Relaxed point defects in PtSi64 (R-3m)

Each is one defect in a periodic cell, named by the atoms that it adds and removes. Nearby atoms may have rearranged, and its site needn't be the most stable one. Unless it was free, the lattice is the bulk crystal's, which may come from another functional.

One interstitial Fe atom (FePtSi64, charge +2, atomic moments summing to 2.4 μB), loosely relaxed in HSE06:
66
Lattice="7.7282 4.4619 6.3065 -7.7282 4.4619 6.3065 0 -8.9238 6.3065" pbc="T T T"
Si -0.003 -2.249 2.764
Si -2.018 1.136 2.787
Si 2.097 1.042 2.876
Si 0.02 -0.003 3.511
Si -0.26 -6.495 5.8
Si -5.725 3.204 5.85
Si -1.96 -3.333 5.907
Si 1.956 -3.323 5.905
Si -3.871 -0.004 5.944
Si -0.007 0.012 5.877
Si 1.922 3.335 5.909
Si 5.717 3.308 5.854
Si -1.923 3.355 5.924
Si 3.88 -0.004 5.972
Pt 0.082 -8.765 6.414
Si 0.008 -4.358 6.727
Si -1.924 -1.111 6.696
Si 1.915 -1.102 6.68
Si -0.006 2.222 6.688
Si 3.836 2.223 6.746
Si -3.809 2.216 6.763
Fe 0.055 -6.705 8.257
Si -3.878 -4.454 9.034
Si 3.861 -4.465 9.031
Si 1.927 -1.1 9.036
Si 5.795 -1.103 9.04
Si 0.001 2.22 9.045
Si -1.911 5.58 9.034
Si 1.948 5.566 9.031
Si -0.022 -4.409 9.108
Si -5.796 -1.091 9.05
Si -1.923 -1.125 9.055
Si -3.847 2.208 9.112
Si 3.863 2.226 9.096
Si -3.875 -2.23 9.807
Si 3.856 -2.228 9.791
Si 0.012 4.456 9.804
Si -1.981 -5.553 9.882
Si 1.96 -5.593 9.859
Si 0.014 -2.191 9.887
Si -5.802 1.118 9.863
Si -1.911 1.091 9.863
Si 1.922 1.115 9.857
Si 5.793 1.108 9.861
Si -3.738 4.407 9.948
Si 3.828 4.438 9.901
Si 3.753 -2.184 12.133
Si -3.826 -2.19 12.155
Si -0.005 -2.219 12.24
Si -1.918 1.107 12.221
Si 1.912 1.127 12.216
Si -0.021 4.422 12.156
Si 1.907 -3.362 12.985
Si -1.94 -3.341 12.988
Si 5.585 -3.321 13.032
Si -3.862 0.011 12.991
Si -0.001 0.001 13.035
Si 3.846 0.013 12.989
Si -1.929 3.328 13.006
Si 1.916 3.357 13.002
Si -0.005 6.595 13.031
Si -5.511 -3.444 13.146
Si -0.001 -0.004 15.397
Si -1.95 -1.127 16.127
Si 1.947 -1.139 16.121
Si -0.005 2.254 16.103

One interstitial Fe atom (FePtSi64, charge +1, atomic moments summing to 2.8 μB), loosely relaxed in HSE06:
66
Lattice="7.7282 4.4619 6.3065 -7.7282 4.4619 6.3065 0 -8.9238 6.3065" pbc="T T T"
Si 0.008 -2.255 2.764
Si -1.971 1.1 2.793
Si 1.968 1.129 2.802
Si 0.001 -0.004 3.5
Si 0.212 -6.578 5.849
Si 1.972 -3.325 5.886
Si -1.947 -3.224 5.889
Si -3.86 0.002 5.939
Si 0.015 0.012 5.868
Si 3.87 -0.012 5.937
Si 5.684 3.212 5.851
Si -5.669 3.299 5.888
Si -1.933 3.345 5.898
Si 1.928 3.343 5.926
Pt -0.011 -8.901 6.306
Fe -1.932 -5.571 6.306
Si -1.912 -1.053 6.733
Si 1.925 -1.11 6.677
Si -0.008 2.227 6.676
Si 0.077 -4.362 6.794
Si -3.82 2.208 6.761
Si 3.804 2.19 6.754
Si 3.856 -4.47 9.039
Si -5.778 -1.105 9.021
Si 1.92 -1.114 9.033
Si -0.004 2.226 9.038
Si -1.938 5.567 9.031
Si 0.01 -4.451 9.14
Si -3.875 -4.446 9.071
Si -1.911 -1.103 9.088
Si 5.814 -1.1 9.078
Si -3.852 2.237 9.113
Si 3.852 2.237 9.098
Si 1.945 5.571 9.077
Si -1.95 -5.582 9.843
Si -3.859 -2.216 9.822
Si 3.854 -2.233 9.78
Si -5.793 1.103 9.843
Si 1.914 1.106 9.833
Si -0.007 4.456 9.808
Si 1.945 -5.572 9.882
Si 0.009 -2.217 9.888
Si -1.921 1.119 9.882
Si 5.791 1.135 9.85
Si -3.848 4.465 9.888
Si 3.85 4.454 9.898
Si 3.743 -2.245 12.126
Si -3.795 -2.196 12.167
Si 0.003 -2.218 12.244
Si -1.922 1.124 12.244
Si 1.872 1.132 12.188
Si 0.002 4.415 12.16
Si -1.921 -3.354 12.982
Si 1.897 -3.367 13.034
Si -3.855 0.004 12.995
Si 3.769 0.076 13.032
Si -1.926 3.349 13.022
Si 1.933 3.347 12.981
Si -0.018 6.562 13.035
Si 5.595 -3.469 13.07
Si -5.62 -3.314 13.069
Si -0.015 -0.003 13.053
Si 0.008 -0.002 15.421
Si -1.958 -1.139 16.118
Si 0.037 2.259 16.126
Si 1.954 -1.133 16.159

One interstitial Fe atom (FePtSi64, atomic moments summing to 2.3 μB), relaxed in HSE06:
66
Lattice="7.7282 4.4619 6.3065 -7.7282 4.4619 6.3065 0 -8.9238 6.3065" pbc="T T T"
Si 0.003 -2.252 2.766
Si -1.95 1.109 2.792
Si 1.952 1.123 2.78
Si 0.003 -0.005 3.514
Si 0.037 -6.528 5.912
Si -1.925 -3.318 5.921
Si 1.974 -3.332 5.901
Si -3.863 -0.01 5.932
Si 0.002 -0.002 5.882
Si 3.86 -0.011 5.928
Si 5.665 3.216 5.878
Si -5.655 3.32 5.901
Si -1.931 3.353 5.941
Si 1.924 3.354 5.926
Si -1.929 -1.107 6.705
Si 1.921 -1.113 6.697
Si -0.003 2.22 6.688
Si 0.043 -4.341 6.771
Si -3.821 2.191 6.761
Si 3.788 2.188 6.773
Fe -1.852 -5.56 7.414
Si -3.852 -4.457 9.041
Si 3.851 -4.468 9.047
Si -1.941 5.563 9.042
Si 0.009 -4.44 9.129
Si -5.796 -1.116 9.054
Si -1.92 -1.101 9.063
Si 1.926 -1.117 9.06
Si 5.798 -1.097 9.052
Si -3.854 2.228 9.116
Si 0.006 2.221 9.052
Si 3.859 2.229 9.121
Si 1.942 5.571 9.058
Si -3.854 -2.227 9.817
Si 3.868 -2.232 9.816
Si -0.002 4.457 9.818
Si -1.947 -5.588 9.894
Si 1.933 -5.582 9.874
Si -0.008 -2.211 9.885
Si -5.8 1.102 9.853
Si -1.918 1.114 9.88
Si 1.921 1.102 9.875
Si 5.799 1.112 9.874
Si -3.863 4.463 9.876
Si 3.851 4.464 9.884
Si -3.843 -2.214 12.172
Si 0.003 -2.22 12.245
Si 3.827 -2.215 12.164
Si -1.914 1.12 12.242
Si 1.903 1.127 12.238
Si 0.003 4.44 12.172
Si -1.94 -3.336 12.993
Si 1.931 -3.342 13.01
Si -3.848 -0.007 12.998
Si 3.836 0.011 12.971
Si -1.929 3.353 13.003
Si 1.925 3.353 13.007
Si -0.006 6.607 13.033
Si 5.66 -3.391 13.052
Si -5.716 -3.297 13.051
Si -0.006 -0.007 13.068
Si 0.006 0.01 15.445
Si -1.97 -1.144 16.132
Si 1.972 -1.134 16.155
Si -0.01 2.276 16.167
Pt -0.048 0.025 18.59

One interstitial Fe atom (FePtSi64, charge -1, atomic moments summing to 2.2 μB), loosely relaxed in HSE06:
66
Lattice="7.7282 4.4619 6.3065 -7.7282 4.4619 6.3065 0 -8.9238 6.3065" pbc="T T T"
Si 0.001 -2.251 2.762
Si -1.955 1.103 2.799
Si 1.954 1.129 2.775
Si 0.003 -0.003 3.514
Si 0.033 -6.53 5.915
Si -1.926 -3.301 5.919
Si 1.98 -3.329 5.894
Si -3.865 -0.005 5.931
Si 0.001 -0.002 5.886
Si 3.857 -0.012 5.93
Si 5.682 3.19 5.877
Si -5.652 3.324 5.891
Si -1.915 3.344 5.945
Si 1.924 3.365 5.926
Si -1.939 -1.101 6.717
Si 1.918 -1.113 6.703
Si 0.007 2.222 6.694
Si 0.042 -4.321 6.766
Si -3.824 2.197 6.756
Si 3.783 2.192 6.77
Fe -1.844 -5.57 7.398
Si -3.851 -4.461 9.042
Si 3.851 -4.471 9.042
Si -5.794 -1.118 9.049
Si 5.804 -1.101 9.05
Si 0.009 2.221 9.045
Si -1.942 5.554 9.031
Si 0.002 -4.438 9.127
Si -1.922 -1.099 9.076
Si 1.927 -1.126 9.064
Si -3.852 2.236 9.109
Si 3.861 2.236 9.12
Si 1.945 5.583 9.057
Si -3.863 -2.233 9.819
Si 3.869 -2.238 9.817
Si -5.801 1.103 9.848
Si -0.003 4.457 9.81
Si -1.968 -5.595 9.894
Si 1.931 -5.579 9.88
Si -0.012 -2.213 9.892
Si -1.921 1.124 9.881
Si 1.918 1.097 9.869
Si 5.798 1.113 9.872
Si -3.866 4.468 9.881
Si 3.844 4.473 9.895
Si -3.825 -2.216 12.175
Si -0.003 -2.213 12.242
Si 3.832 -2.214 12.166
Si -1.914 1.116 12.235
Si 1.909 1.118 12.227
Si 0.02 4.436 12.166
Si -5.714 -3.294 13.044
Si -1.93 -3.349 12.997
Si 1.92 -3.331 13.006
Si -3.849 -0.006 12.997
Si 3.836 0.023 12.981
Si 1.932 3.34 13.007
Si -1.926 3.353 12.999
Si -0.001 6.601 13.033
Si 5.654 -3.414 13.064
Si -0.012 0 13.065
Si -0.005 0.012 15.444
Si -1.976 -1.155 16.135
Si 1.964 -1.123 16.157
Si -0.007 2.275 16.174
Pt -0.051 0.025 18.616

One interstitial Fe atom (FePtSi64, charge +4, atomic moments summing to 3.6 μB), loosely relaxed in HSE06:
66
Lattice="7.7282 4.4619 6.3065 -7.7282 4.4619 6.3065 0 -8.9238 6.3065" pbc="T T T"
Si -0.007 -2.266 2.783
Si -2.012 1.098 2.828
Si 2.025 1.059 2.905
Si -0.005 -0.039 3.561
Si -0.335 -6.486 5.708
Si -5.74 3.126 5.834
Si -1.958 -3.356 5.913
Si 1.973 -3.323 5.912
Si -3.888 0.002 5.931
Si -0.016 0.002 5.915
Si 3.86 0.009 5.943
Si 1.927 3.339 5.938
Si 5.731 3.298 5.866
Si -1.893 3.357 5.934
Si 0.046 -4.385 6.748
Si -1.934 -1.115 6.711
Si 1.918 -1.102 6.689
Si 0.006 2.214 6.708
Si -3.78 2.236 6.777
Si 3.841 2.221 6.764
Fe 0.098 -6.717 8.173
Si -3.862 -4.471 9.046
Si 3.865 -4.464 9.027
Si 1.934 -1.1 9.037
Si 5.757 -1.089 8.996
Si -1.912 5.59 9.033
Si 1.926 5.566 9.017
Si -5.787 -1.086 9.055
Si -1.95 -1.115 9.06
Si -3.86 2.218 9.116
Si -0.004 2.218 9.056
Si 3.862 2.218 9.111
Si -0.01 -4.395 9.153
Si -3.88 -2.246 9.813
Si 3.859 -2.234 9.793
Si 0.005 4.457 9.806
Si -1.955 -5.566 9.893
Si 1.97 -5.555 9.897
Si 0.003 -2.149 9.883
Si -5.8 1.115 9.874
Si -1.916 1.101 9.866
Si 1.92 1.113 9.862
Si 5.792 1.097 9.867
Si -3.743 4.424 9.917
Si 3.793 4.435 9.895
Si 3.751 -2.195 12.131
Si -0.036 4.415 12.146
Si -3.8 -2.2 12.157
Si -0.001 -2.202 12.231
Si -1.913 1.103 12.215
Si 1.921 1.126 12.214
Pt -7.6 -4.296 12.587
Si 1.901 -3.356 12.981
Si -1.914 -3.341 12.995
Si -3.85 0.003 12.994
Si 0.01 0.013 13.033
Si 3.857 0.001 13.007
Si -1.949 3.328 12.97
Si 1.917 3.364 13.013
Si -5.537 -3.387 13.149
Si 5.623 -3.291 13.064
Si 0.026 6.59 13.06
Si -0.003 -0.006 15.392
Si -0.027 2.275 16.018
Si -1.946 -1.116 16.139
Si 1.947 -1.145 16.113

One interstitial Fe atom (FePtSi64, charge -2), loosely relaxed in HSE06:
66
Lattice="7.7282 4.4619 6.3065 -7.7282 4.4619 6.3065 0 -8.9238 6.3065" pbc="T T T"
Si 0.01 -2.28 2.735
Si -1.915 1.067 2.805
Si 1.974 1.121 2.776
Si 0.032 -0.04 3.517
Si -1.958 3.347 5.842
Si -0.116 -6.477 5.936
Si -1.933 -3.38 5.91
Si 1.907 -3.348 5.907
Si -3.856 -0.029 5.944
Si -0.001 -0.011 5.881
Si 3.868 -0.007 5.927
Si 5.682 3.255 5.853
Si -5.653 3.367 5.885
Si 1.94 3.37 5.935
Si -0.019 2.236 6.634
Si -1.922 -1.163 6.689
Si 1.921 -1.119 6.69
Si -3.835 2.19 6.735
Si 0.007 -4.354 6.848
Si 3.813 2.208 6.753
Fe -2.015 -5.496 7.077
Si -3.79 -4.479 8.925
Si 3.879 -4.477 9.017
Si 5.811 -1.105 9.042
Si 0.003 2.234 9.007
Si -1.931 5.554 9.014
Si 1.976 5.59 9.043
Si -5.792 -1.149 9.053
Si -1.898 -1.123 9.054
Si 1.945 -1.127 9.053
Si -3.857 2.214 9.097
Si 3.879 2.229 9.104
Si 0.061 -4.445 9.154
Si -1.885 -5.621 9.785
Si -3.834 -2.273 9.782
Si 3.883 -2.245 9.813
Si 1.919 1.111 9.831
Si 0.021 4.468 9.793
Si 1.975 -5.586 9.892
Si 0.019 -2.219 9.905
Si -5.803 1.076 9.85
Si -1.912 1.105 9.859
Si 5.803 1.105 9.876
Si -3.847 4.45 9.873
Si 3.865 4.455 9.896
Si -3.85 -2.217 12.144
Si 3.876 -2.157 12.152
Si -1.93 1.117 12.227
Si 1.872 1.138 12.194
Si 0.014 4.451 12.155
Si 0.013 -2.218 12.26
Si 3.77 0.047 12.887
Si -1.947 -3.356 12.96
Si -5.732 -3.269 13.041
Si 1.984 -3.311 12.988
Si -3.879 -0.003 12.964
Si 1.914 3.346 13.002
Si -1.92 3.355 12.991
Si -0.02 6.62 12.999
Si 5.609 -3.357 13.122
Si -0.019 0.001 13.059
Si 0.025 0.013 15.435
Si -1.944 -1.157 16.108
Si 2.023 -1.101 16.13
Si -0.014 2.26 16.194
Pt -0.06 0.088 18.678

One interstitial Fe atom (FePtSi64, charge +3, atomic moments summing to 2.8 μB), relaxed in HSE06:
66
Lattice="7.7282 4.4619 6.3065 -7.7282 4.4619 6.3065 0 -8.9238 6.3065" pbc="T T T"
Si 0.024 -2.258 2.794
Si -1.958 1.118 2.823
Si 1.957 1.123 2.831
Si 0.001 -0.007 3.521
Si 0.065 -6.594 5.825
Si -5.694 3.162 5.846
Si 5.72 3.242 5.804
Si 1.987 -3.303 5.887
Si -1.94 -3.203 5.872
Si -3.878 0.016 5.922
Si 0.011 0.012 5.879
Si 3.87 0.008 5.937
Si 1.948 3.347 5.928
Si -1.888 3.361 5.902
Fe -1.977 -5.497 6.308
Pt -7.712 4.435 6.307
Si 1.925 -1.094 6.689
Si 0.016 2.223 6.681
Si 0.128 -4.378 6.807
Si -1.913 -1.028 6.758
Si -3.759 2.239 6.774
Si 3.845 2.218 6.762
Si 3.849 -4.479 9.026
Si -5.788 -1.093 9.037
Si 1.915 -1.109 9.039
Si -0.008 2.223 9.033
Si -1.946 5.561 9.023
Si -3.863 -4.455 9.088
Si 0.025 -4.453 9.145
Si -1.926 -1.104 9.103
Si 5.792 -1.11 9.06
Si -3.846 2.242 9.117
Si 3.867 2.249 9.104
Si 1.932 5.56 9.064
Si -3.877 -2.222 9.817
Si 3.849 -2.246 9.775
Si 1.924 1.117 9.818
Si 5.794 1.12 9.833
Si -0.015 4.454 9.803
Si -1.93 -5.57 9.859
Si 1.959 -5.571 9.894
Si 0.007 -2.21 9.881
Si -5.777 1.11 9.857
Si -1.916 1.121 9.888
Si -3.839 4.467 9.897
Si 3.845 4.467 9.883
Si 3.731 -2.297 12.113
Si -0.056 4.381 12.146
Si -3.839 -2.219 12.158
Si -0.011 -2.211 12.231
Si -1.929 1.1 12.24
Si 1.849 1.146 12.163
Si 1.871 -3.369 13.035
Si -1.937 -3.347 12.984
Si -3.868 -0.013 12.992
Si -0.012 -0.002 13.043
Si 3.748 0.081 13.048
Si -1.962 3.319 13.017
Si 1.93 3.369 12.998
Si 5.68 -3.353 13.096
Si -5.661 -3.337 13.115
Si 0.118 6.515 13.075
Si 0.01 -0.001 15.401
Si -1.947 -1.132 16.088
Si 1.948 -1.147 16.126
Si 0.014 2.258 16.098
